Relaxed structures from a DFT study of As substituting for Si at the Σ5 (001) twist grain boundary in diamond-cubic Si

They can include metastable forms and reference structures, such as a clean host or a free molecule. Learned potentials proposed many of the starting structures, and made any amorphous part.

A periodic cell (AsSi251), relaxed in r2SCAN:
252
Lattice="8.6081 8.6081 0 -8.6081 8.6081 0 1.5371 -4.3035 33.903" pbc="T T T"
Si 1.14 3.513 0.18
Si 1.14 12.121 0.179
Si -6.319 10.159 0.419
Si 2.288 10.159 0.419
Si -2.649 10.709 0.689
Si 5.959 10.709 0.689
Si -1.783 5.955 0.913
Si -1.782 14.563 0.912
Si -3.616 7.39 1.308
Si 4.992 7.39 1.308
Si -7.921 8.693 1.305
Si 0.687 8.693 1.306
Si -5.45 5.954 1.698
Si 3.159 5.954 1.699
Si -4.582 10.707 1.921
Si 4.026 10.707 1.921
Si -0.912 1.555 2.191
Si -0.912 10.164 2.191
Si 0.242 3.515 2.431
Si 0.242 12.124 2.431
Si -6.941 7.289 2.925
Si 1.667 7.288 2.926
Si -1.318 5.188 3.048
Si -1.318 13.796 3.048
Si 3.609 4.064 3.058
Si -3.726 8.906 3.141
Si 4.882 8.906 3.141
Si 3.609 12.672 3.058
Si 1.777 3.25 4.254
Si -1.874 9.745 4.284
Si 6.734 9.745 4.284
Si 1.777 11.858 4.254
Si -3.236 4.718 4.362
Si 5.373 4.718 4.362
Si 0.056 6.454 4.383
Si 0.056 15.062 4.383
Si -5.381 8.113 4.462
Si 3.227 8.112 4.462
Si -6.127 9.991 5.639
Si 2.481 9.991 5.64
Si -2.545 2.941 5.692
Si -4.28 6.418 5.691
Si 4.328 6.417 5.692
Si -0.86 8.173 5.683
Si 7.748 8.174 5.683
Si -2.543 11.549 5.692
Si 0.892 4.774 5.779
Si 0.893 13.381 5.778
Si -2.591 7.329 7.041
Si 6.018 7.329 7.041
Si -4.335 10.761 7.019
Si 4.273 10.761 7.019
Si 0.832 0.484 7.06
Si -0.85 3.839 7.072
Si -5.97 5.578 7.096
Si 2.638 5.578 7.097
Si 0.832 9.093 7.06
Si -0.849 12.447 7.072
Si 3.449 3.853 8.435
Si -1.735 5.596 8.382
Si 6.875 5.596 8.383
Si -6.847 7.344 8.388
Si 1.761 7.344 8.388
Si -3.463 9.041 8.399
Si 5.146 9.041 8.399
Si 3.449 12.461 8.435
Si -0.018 2.152 8.484
Si -0.017 10.761 8.485
Si 0.015 6.459 9.708
Si 0.016 15.068 9.711
Si -1.761 1.267 9.809
Si 1.732 3.015 9.81
Si -3.45 4.758 9.759
Si 5.16 4.76 9.759
Si -5.148 8.18 9.797
Si 3.46 8.18 9.798
Si -1.763 9.878 9.807
Si 1.734 11.625 9.811
Si -2.641 3.032 11.099
Si 0.849 4.772 11.12
Si -0.831 8.129 11.132
Si 7.777 8.127 11.137
Si -2.638 11.645 11.101
Si 0.847 13.38 11.123
Si 2.586 1.283 11.155
Si -4.276 6.457 11.173
Si 4.335 6.458 11.175
Si 2.59 9.893 11.155
Si -0.892 3.836 12.412
Si -0.894 12.448 12.419
Si 0.859 0.439 12.516
Si 4.275 2.198 12.501
Si -6.065 5.671 12.504
Si 2.546 5.667 12.499
Si -2.483 7.229 12.546
Si 0.859 9.049 12.512
Si 4.279 10.8 12.505
Si 6.127 7.226 12.555
Si -3.23 9.108 13.721
Si 5.381 9.105 13.732
Si -0.06 2.157 13.814
Si 3.233 3.895 13.838
Si -0.053 10.766 13.815
Si 3.231 12.501 13.838
Si -1.776 5.368 13.928
Si 6.831 5.364 13.944
Si -6.734 7.472 13.916
Si 1.886 7.477 13.9
Si -3.593 4.529 15.131
Si 5 4.546 15.139
Si -4.881 8.33 15.051
Si 3.733 8.308 15.057
Si 1.314 3.42 15.153
Si 1.315 12.033 15.156
Si -1.668 1.317 15.273
Si -1.679 9.934 15.262
Si -0.243 5.106 15.745
Si -0.249 13.703 15.772
Si 0.907 -1.554 16.008
Si 0.941 7.044 15.997
Si -4.084 6.486 16.24
Si 4.588 6.509 16.277
Si -3.162 2.647 16.504
Si 5.446 2.658 16.503
Si -0.616 8.557 16.846
Si -0.691 -0.083 16.895
Si 3.611 1.227 16.89
Si 3.611 9.819 16.892
Si 1.775 2.657 17.293
Si 1.776 11.252 17.287
Si -5.977 6.499 17.527
Si 2.657 6.505 17.518
As -2.292 7.074 17.769
Si 6.317 7.062 17.784
Si -1.115 5.073 18.015
Si 7.463 5.098 18.023
Si 0.285 1.32 18.518
Si 0.293 9.921 18.533
Si -2.714 3.435 18.639
Si 5.902 3.427 18.641
Si 2.224 4.546 18.649
Si -5.133 8.32 18.717
Si 3.502 8.314 18.73
Si 2.215 13.14 18.659
Si 0.387 13.967 19.848
Si 0.399 5.381 19.851
Si -3.32 7.486 19.918
Si 5.35 7.478 19.877
Si -1.326 2.168 19.967
Si -4.63 3.883 19.964
Si 3.983 3.891 19.96
Si -1.327 10.768 19.971
Si 1.842 0.501 20.065
Si 1.858 9.102 20.067
Si 1.092 -1.383 21.228
Si 1.109 7.226 21.239
Si 2.949 2.19 21.297
Si -3.937 5.653 21.298
Si 4.681 5.67 21.284
Si -2.241 9.052 21.272
Si 6.354 9.064 21.269
Si 2.943 10.794 21.308
Si -0.483 3.842 21.367
Si -0.483 12.44 21.375
Si -0.56 -0.468 22.631
Si -5.733 6.456 22.615
Si 2.894 6.455 22.618
Si -0.55 8.131 22.637
Si 4.637 1.281 22.652
Si 1.258 3.036 22.703
Si -2.229 4.757 22.661
Si 6.375 4.759 22.656
Si 4.639 9.896 22.659
Si 1.255 11.637 22.712
Si 0.351 1.268 23.983
Si -3.114 3.026 24.007
Si 5.496 3.024 24.004
Si 2.085 4.759 24.046
Si -1.395 6.457 24.038
Si 7.213 6.458 24.032
Si -4.859 8.17 23.994
Si 3.754 8.174 23.999
Si 0.352 9.873 23.989
Si -6.53 4.757 24.05
Si -1.375 2.151 25.347
Si -1.376 10.757 25.349
Si 2.049 0.432 25.382
Si -4.814 3.877 25.405
Si 3.797 3.874 25.403
Si 0.34 5.603 25.375
Si 8.943 5.605 25.376
Si -3.134 7.312 25.359
Si 5.477 7.312 25.36
Si 2.051 9.037 25.385
Si 1.192 -1.298 26.732
Si -2.263 0.43 26.705
Si -0.519 3.876 26.724
Si 8.087 3.877 26.724
Si 4.666 5.601 26.749
Si 1.193 7.309 26.733
Si -2.266 9.037 26.705
Si 2.908 2.155 26.762
Si -3.944 5.602 26.751
Si 2.906 10.764 26.762
Si -0.55 -0.452 28.062
Si 4.645 1.28 28.105
Si 1.179 3.042 28.121
Si -2.218 4.742 28.113
Si 6.389 4.741 28.114
Si -5.684 6.457 28.072
Si 2.926 6.456 28.073
Si -0.552 8.155 28.062
Si 4.646 9.889 28.103
Si 1.179 11.65 28.121
Si 0.274 1.275 29.4
Si 0.273 9.883 29.398
Si 3.764 -0.454 29.452
Si -3.106 3.02 29.452
Si 5.501 3.02 29.453
Si -6.522 4.779 29.475
Si 2.087 4.779 29.475
Si -1.353 6.458 29.498
Si 7.256 6.458 29.497
Si 3.765 8.154 29.451
Si 2.014 0.474 30.734
Si 2.014 9.082 30.732
Si -1.414 2.116 30.809
Si 7.193 2.115 30.809
Si -4.825 3.86 30.833
Si 3.783 3.86 30.835
Si -3.147 7.246 30.823
Si 5.461 7.246 30.823
Si 0.434 -2.922 30.883
Si 0.434 5.686 30.883
Si -2.454 0.417 32.148
Si 2.855 2.149 32.134
Si -0.319 3.807 32.051
Si 8.288 3.807 32.051
Si -2.454 9.025 32.148
Si 2.855 10.757 32.133
Si -3.817 5.438 32.23
Si 4.792 5.439 32.23
Si 1.14 -1.052 32.262
Si 1.14 7.556 32.261
Si -1.968 4.601 33.378
Si 6.64 4.601 33.378
Si -0.693 -0.237 33.455
Si 4.235 0.882 33.464
Si -0.693 8.371 33.455
Si 4.235 9.491 33.463
Si 1.244 2.987 33.588
Si 1.245 11.594 33.587

A periodic cell (AsSi251), relaxed in r2SCAN:
252
Lattice="8.6081 8.6081 0 -8.6081 8.6081 0 1.5371 -4.3035 33.903" pbc="T T T"
Si 1.14 3.512 0.179
Si 1.141 12.121 0.179
Si -6.319 10.158 0.417
Si 2.29 10.158 0.418
Si -2.648 10.707 0.687
Si 5.96 10.707 0.688
Si -1.781 5.953 0.912
Si -1.781 14.562 0.912
Si -3.615 7.389 1.306
Si 4.993 7.389 1.308
Si -7.92 8.692 1.305
Si 0.688 8.692 1.305
Si -5.448 5.953 1.698
Si 3.159 5.953 1.698
Si -4.581 10.706 1.919
Si 4.027 10.706 1.921
Si -0.911 1.554 2.19
Si -0.911 10.163 2.19
Si 0.243 3.514 2.431
Si 0.243 12.122 2.431
Si -6.94 7.287 2.925
Si 1.668 7.287 2.926
Si -1.317 5.186 3.049
Si -1.318 13.794 3.048
Si 3.61 4.063 3.056
Si -3.726 8.905 3.138
Si 4.882 8.905 3.141
Si 3.611 12.671 3.058
Si 1.78 3.248 4.252
Si -1.875 9.744 4.282
Si 6.734 9.744 4.283
Si 1.779 11.857 4.253
Si -3.234 4.718 4.363
Si 5.373 4.717 4.362
Si 0.057 6.453 4.383
Si 0.057 15.061 4.383
Si -5.379 8.111 4.46
Si 3.228 8.111 4.463
Si -6.125 9.989 5.637
Si 2.482 9.99 5.639
Si -2.543 2.94 5.692
Si -4.279 6.417 5.692
Si 4.328 6.415 5.692
Si -0.862 8.173 5.681
Si 7.749 8.172 5.682
Si -2.544 11.547 5.692
Si 0.895 4.771 5.777
Si 0.894 13.38 5.778
Si -2.59 7.329 7.042
Si 6.018 7.327 7.04
Si -4.334 10.758 7.019
Si 4.275 10.76 7.019
Si 0.834 0.482 7.056
Si -0.847 3.838 7.071
Si -5.97 5.577 7.097
Si 2.637 5.575 7.099
Si 0.83 9.092 7.057
Si -0.849 12.446 7.071
Si 3.448 3.848 8.438
Si -1.732 5.595 8.381
Si 6.872 5.593 8.382
Si -6.848 7.343 8.387
Si 1.758 7.344 8.384
Si -3.461 9.041 8.402
Si 5.145 9.038 8.398
Si 3.451 12.46 8.435
Si -0.014 2.149 8.481
Si -0.017 10.759 8.484
Si 0.016 6.459 9.711
Si 0.016 15.066 9.706
Si -1.759 1.266 9.803
Si 1.731 3.011 9.814
Si -3.445 4.756 9.756
Si 5.157 4.757 9.76
Si -5.148 8.176 9.797
Si 3.455 8.18 9.79
Si -1.76 9.877 9.811
Si 1.734 11.622 9.81
Si -2.635 3.03 11.094
Si 0.848 4.77 11.122
Si -0.828 8.13 11.137
Si 7.771 8.122 11.131
Si -2.636 11.644 11.104
Si 0.842 13.377 11.118
Si 2.589 1.275 11.161
Si -4.266 6.458 11.172
Si 4.32 6.458 11.167
Si 2.589 9.89 11.152
Si -0.893 3.836 12.415
Si -0.894 12.456 12.425
Si 0.847 0.434 12.516
Si 4.278 2.193 12.506
Si -6.059 5.652 12.491
Si 2.539 5.67 12.504
Si 6.112 7.225 12.538
Si 0.861 9.054 12.517
Si 4.284 10.796 12.494
Si -2.477 7.224 12.553
Si -3.22 9.107 13.726
Si 5.372 9.099 13.723
Si -0.052 2.16 13.816
Si 3.238 3.894 13.833
Si -0.056 10.774 13.818
Si 3.243 12.492 13.829
Si -1.774 5.36 13.94
Si 6.823 5.386 13.935
Si -6.676 7.482 13.876
Si 1.871 7.475 13.914
Si -3.6 4.534 15.132
Si 5.001 4.551 15.14
Si -4.858 8.317 15.07
Si 3.723 8.312 15.055
Si 1.321 3.428 15.15
Si 1.329 12.04 15.152
Si -1.673 1.315 15.256
Si -1.666 9.931 15.273
Si -0.243 5.097 15.766
Si -0.276 13.673 15.773
As 0.907 -1.545 16.022
Si 0.907 7.058 16.008
Si -4.014 6.498 16.266
Si 4.568 6.507 16.274
Si -3.16 2.644 16.502
Si 5.45 2.66 16.496
Si -0.759 -0.052 16.939
Si 3.615 1.227 16.895
Si -0.692 8.525 16.894
Si 3.614 9.82 16.893
Si 1.78 2.658 17.286
Si 1.777 11.254 17.285
Si 2.637 6.509 17.515
Si -5.908 6.485 17.551
Si 6.287 7.047 17.792
Si -2.291 7.057 17.785
Si -1.139 5.096 18.019
Si 7.465 5.105 18.046
Si 0.299 1.326 18.526
Si 0.285 9.923 18.517
Si -2.7 3.426 18.635
Si 5.909 3.421 18.639
Si 2.224 4.544 18.651
Si -5.111 8.332 18.733
Si 3.493 8.311 18.729
Si 2.204 13.135 18.66
Si 0.392 5.361 19.845
Si -3.262 7.475 19.874
Si 5.338 7.48 19.887
Si 0.389 13.975 19.863
Si -1.327 2.16 19.972
Si -4.62 3.892 19.954
Si 3.988 3.892 19.955
Si -1.321 10.767 19.974
Si 1.851 0.502 20.069
Si 1.848 9.107 20.057
Si 1.099 -1.378 21.236
Si 1.096 7.226 21.225
Si 2.95 2.196 21.301
Si -3.931 5.67 21.283
Si 4.676 5.667 21.287
Si -2.253 9.056 21.271
Si 6.356 9.058 21.274
Si 2.945 10.799 21.295
Si -0.481 3.834 21.373
Si -0.483 12.439 21.38
Si -0.558 -0.469 22.637
Si -5.722 6.455 22.614
Si 2.883 6.456 22.611
Si -0.557 8.135 22.631
Si 4.639 1.287 22.656
Si 1.259 3.034 22.708
Si -2.234 4.759 22.654
Si 6.373 4.761 22.658
Si 4.636 9.898 22.655
Si 1.261 11.638 22.709
Si 0.354 1.268 23.987
Si -3.115 3.027 24.004
Si 5.495 3.026 24.006
Si -6.524 4.758 24.047
Si 2.083 4.761 24.047
Si -1.396 6.457 24.032
Si 7.213 6.458 24.036
Si -4.858 8.174 23.995
Si 3.749 8.174 23.993
Si 0.352 9.871 23.985
Si -1.376 2.151 25.346
Si -1.374 10.758 25.346
Si 2.051 0.431 25.385
Si -4.812 3.877 25.405
Si 3.796 3.877 25.405
Si 0.337 5.605 25.373
Si 8.947 5.605 25.374
Si -3.134 7.311 25.357
Si 5.473 7.312 25.357
Si 2.05 9.038 25.384
Si 1.193 -1.299 26.733
Si -2.264 0.429 26.702
Si -0.519 3.877 26.722
Si 8.09 3.876 26.723
Si 4.666 5.603 26.75
Si 1.193 7.309 26.733
Si -2.264 9.037 26.702
Si 2.908 2.156 26.762
Si -3.942 5.603 26.75
Si 2.908 10.764 26.761
Si -0.552 -0.453 28.061
Si 4.647 1.28 28.103
Si 1.179 3.042 28.12
Si -2.217 4.742 28.113
Si 6.391 4.742 28.113
Si -5.682 6.457 28.073
Si 2.926 6.456 28.073
Si -0.552 8.155 28.061
Si 4.646 9.888 28.102
Si 1.18 11.65 28.121
Si 0.273 1.275 29.398
Si 0.274 9.883 29.398
Si 3.766 -0.454 29.451
Si -3.105 3.02 29.451
Si 5.503 3.02 29.451
Si -6.521 4.778 29.475
Si 2.087 4.778 29.475
Si -1.352 6.458 29.498
Si 7.256 6.458 29.497
Si 3.766 8.154 29.451
Si 2.014 0.474 30.732
Si 2.015 9.082 30.732
Si -1.414 2.115 30.808
Si 7.195 2.115 30.808
Si -4.824 3.859 30.833
Si 3.784 3.859 30.833
Si -3.146 7.245 30.823
Si 5.462 7.245 30.823
Si 0.435 -2.923 30.883
Si 0.435 5.685 30.883
Si -2.453 0.416 32.147
Si 2.856 2.148 32.132
Si -0.318 3.806 32.05
Si 8.29 3.806 32.051
Si -2.453 9.025 32.147
Si 2.856 10.756 32.133
Si -3.816 5.438 32.229
Si 4.792 5.438 32.229
Si 1.141 -1.053 32.261
Si 1.141 7.555 32.261
Si -1.967 4.599 33.376
Si 6.641 4.6 33.377
Si -0.693 -0.239 33.454
Si 4.235 0.882 33.463
Si -0.692 8.37 33.454
Si 4.235 9.49 33.463
Si 1.245 2.986 33.587
Si 1.245 11.594 33.587

A periodic cell (AsSi251, net moment 1 μB), relaxed in r2SCAN:
252
Lattice="8.6081 8.6081 0 -8.6081 8.6081 0 1.5371 -4.3035 33.903" pbc="T T T"
Si 1.139 3.515 0.175
Si 1.14 12.123 0.177
Si -6.321 10.16 0.415
Si 2.288 10.161 0.416
Si -2.651 10.711 0.684
Si 5.959 10.711 0.685
Si -1.783 5.957 0.907
Si -1.783 14.565 0.909
Si -3.616 7.392 1.302
Si 4.992 7.392 1.304
Si -7.922 8.695 1.301
Si 0.686 8.696 1.301
Si -5.449 5.955 1.694
Si 3.158 5.957 1.694
Si -4.584 10.71 1.915
Si 4.026 10.708 1.918
Si -0.912 1.557 2.186
Si -0.913 10.167 2.185
Si 0.241 3.517 2.425
Si 0.241 12.126 2.426
Si -6.942 7.29 2.92
Si 1.667 7.292 2.919
Si -1.318 5.19 3.042
Si -1.319 13.798 3.044
Si 3.608 4.067 3.053
Si -3.728 8.909 3.133
Si 4.883 8.908 3.137
Si 3.609 12.674 3.054
Si 1.776 3.253 4.248
Si 1.776 11.862 4.249
Si -1.878 9.749 4.275
Si 6.735 9.747 4.279
Si -3.234 4.72 4.355
Si 5.372 4.721 4.357
Si 0.056 6.458 4.375
Si 0.056 15.064 4.378
Si -5.381 8.114 4.454
Si 3.227 8.115 4.456
Si -6.126 9.992 5.63
Si 2.479 9.994 5.632
Si -2.542 2.945 5.686
Si -4.28 6.419 5.682
Si 4.327 6.42 5.685
Si -0.865 8.178 5.671
Si 7.749 8.175 5.678
Si -2.544 11.552 5.687
Si 0.892 4.778 5.77
Si 0.892 13.384 5.774
Si -2.592 7.331 7.032
Si 6.017 7.332 7.034
Si 0.824 9.098 7.046
Si -4.336 10.763 7.012
Si 4.274 10.766 7.01
Si 0.836 0.487 7.052
Si -0.847 3.845 7.065
Si -5.969 5.581 7.09
Si 2.636 5.581 7.091
Si -0.85 12.45 7.068
Si 3.447 3.854 8.429
Si -1.736 5.601 8.376
Si 6.871 5.599 8.377
Si -6.844 7.347 8.382
Si 1.747 7.351 8.37
Si -3.464 9.041 8.391
Si 5.142 9.045 8.388
Si 3.452 12.464 8.428
Si -0.011 2.158 8.472
Si -0.018 10.763 8.478
Si 0.012 6.466 9.705
Si 0.015 15.072 9.7
Si -1.758 1.277 9.787
Si 1.734 3.017 9.811
Si -3.448 4.763 9.754
Si 5.154 4.762 9.754
Si -5.146 8.182 9.795
Si 3.441 8.19 9.771
Si -1.764 9.876 9.797
Si 1.735 11.628 9.803
Si -2.63 3.036 11.085
Si 0.846 4.776 11.117
Si 4.303 6.472 11.143
Si -0.835 8.134 11.133
Si 7.773 8.14 11.113
Si 2.587 9.896 11.147
Si -2.643 11.639 11.091
Si 0.851 13.385 11.111
Si 2.586 1.282 11.158
Si -4.271 6.461 11.174
Si -0.892 3.84 12.414
Si -0.892 12.451 12.399
Si 0.85 0.433 12.512
Si 4.276 2.2 12.505
Si -6.063 5.668 12.498
Si 2.536 5.68 12.498
Si 6.094 7.252 12.494
Si 0.858 9.056 12.511
Si 4.292 10.799 12.484
Si -2.482 7.235 12.558
Si -3.24 9.11 13.74
Si 5.376 9.107 13.723
Si -0.055 2.159 13.813
Si 3.236 3.906 13.832
Si 6.791 5.397 13.847
Si -0.069 10.773 13.809
Si 3.261 12.497 13.813
Si -1.771 5.366 13.94
Si -6.746 7.46 13.911
Si 1.869 7.482 13.914
Si 1.32 3.427 15.15
Si -3.6 4.546 15.136
Si 5.01 4.568 15.122
Si -4.896 8.314 15.065
Si 3.725 8.32 15.054
Si 1.364 11.998 15.128
Si -1.669 1.317 15.264
Si -1.675 9.938 15.276
Si -0.242 5.099 15.768
As -0.302 13.635 15.777
Si 0.896 -1.584 15.999
Si 0.91 7.06 16.009
Si -4.038 6.506 16.277
Si 4.58 6.517 16.277
Si -3.158 2.654 16.498
Si 5.454 2.683 16.501
Si -0.693 -0.091 16.888
Si 3.618 1.232 16.894
Si -0.696 8.526 16.893
Si 3.612 9.834 16.892
Si 1.777 2.659 17.289
Si 1.776 11.273 17.297
Si -5.971 6.498 17.512
Si 2.648 6.511 17.512
Si -2.3 7.06 17.779
Si 6.311 7.068 17.785
Si -1.147 5.099 18.018
Si 7.448 5.127 18.18
Si 0.292 1.313 18.513
Si 0.279 9.932 18.515
Si -2.705 3.425 18.638
Si 5.894 3.429 18.663
Si 2.222 4.547 18.652
Si -5.117 8.315 18.722
Si 3.497 8.318 18.727
Si 2.203 13.159 18.671
Si 0.387 5.362 19.842
Si -3.265 7.478 19.872
Si 5.344 7.481 19.878
Si 0.407 13.984 19.928
Si -1.324 2.155 19.965
Si -4.626 3.892 19.958
Si 3.971 3.882 19.97
Si -1.322 10.77 19.98
Si 1.85 0.497 20.06
Si 1.847 9.113 20.051
Si 1.096 7.232 21.221
Si 1.117 -1.366 21.268
Si 2.935 2.188 21.306
Si -3.928 5.67 21.283
Si 4.68 5.667 21.281
Si -2.255 9.056 21.272
Si 6.36 9.056 21.274
Si 2.946 10.799 21.299
Si -0.483 3.831 21.369
Si -0.475 12.426 21.403
Si -0.557 -0.464 22.646
Si -5.706 6.461 22.629
Si 2.884 6.457 22.605
Si -0.557 8.135 22.631
Si 4.635 1.287 22.657
Si 1.251 3.031 22.713
Si -2.233 4.758 22.652
Si 6.374 4.759 22.66
Si 4.638 9.894 22.654
Si 1.267 11.626 22.727
Si 0.347 1.27 23.997
Si -3.116 3.027 24.004
Si 5.491 3.026 24.006
Si 2.083 4.761 24.044
Si -1.394 6.456 24.033
Si 7.212 6.458 24.037
Si -4.849 8.177 24.008
Si 3.748 8.172 23.993
Si 0.354 9.863 23.996
Si -6.521 4.758 24.052
Si -1.376 10.758 25.347
Si 2.05 0.432 25.389
Si -1.381 2.153 25.352
Si -4.81 3.877 25.409
Si 3.793 3.878 25.405
Si 0.339 5.606 25.374
Si 8.947 5.606 25.375
Si -3.127 7.313 25.364
Si 5.472 7.312 25.358
Si 2.052 9.032 25.391
Si 1.192 -1.298 26.734
Si -2.268 0.43 26.704
Si -0.52 3.88 26.724
Si 8.089 3.877 26.722
Si 1.193 7.306 26.737
Si -2.261 9.039 26.708
Si 2.906 2.158 26.764
Si -3.941 5.604 26.753
Si 4.664 5.603 26.75
Si 2.907 10.763 26.763
Si -0.554 -0.452 28.061
Si 4.646 1.282 28.103
Si 1.177 3.043 28.122
Si -2.217 4.745 28.116
Si 6.39 4.743 28.112
Si -5.683 6.458 28.073
Si 2.926 6.455 28.076
Si -0.55 8.157 28.065
Si 4.644 9.889 28.105
Si 1.179 11.651 28.12
Si 0.271 1.276 29.397
Si 0.274 9.885 29.4
Si 3.764 -0.452 29.451
Si -3.106 3.021 29.452
Si 5.502 3.021 29.451
Si -6.522 4.78 29.473
Si 2.086 4.778 29.476
Si -1.352 6.461 29.499
Si 7.254 6.459 29.496
Si 3.764 8.154 29.452
Si 2.013 0.475 30.731
Si 2.014 9.083 30.733
Si -1.415 2.117 30.808
Si 7.193 2.118 30.808
Si -4.825 3.861 30.832
Si 3.784 3.86 30.833
Si -3.148 7.248 30.822
Si 5.461 7.246 30.822
Si 0.434 -2.921 30.88
Si 0.434 5.688 30.883
Si -0.32 3.809 32.049
Si 8.288 3.809 32.049
Si -2.455 0.418 32.145
Si 2.855 2.15 32.131
Si -2.455 9.027 32.145
Si 2.856 10.759 32.132
Si -3.818 5.44 32.226
Si 4.791 5.44 32.227
Si 1.139 -1.051 32.258
Si 1.14 7.557 32.26
Si -1.969 4.603 33.373
Si 6.639 4.603 33.375
Si -0.693 -0.236 33.452
Si 4.234 0.884 33.461
Si -0.694 8.373 33.452
Si 4.235 9.492 33.461
Si 1.244 2.989 33.584
Si 1.244 11.596 33.584
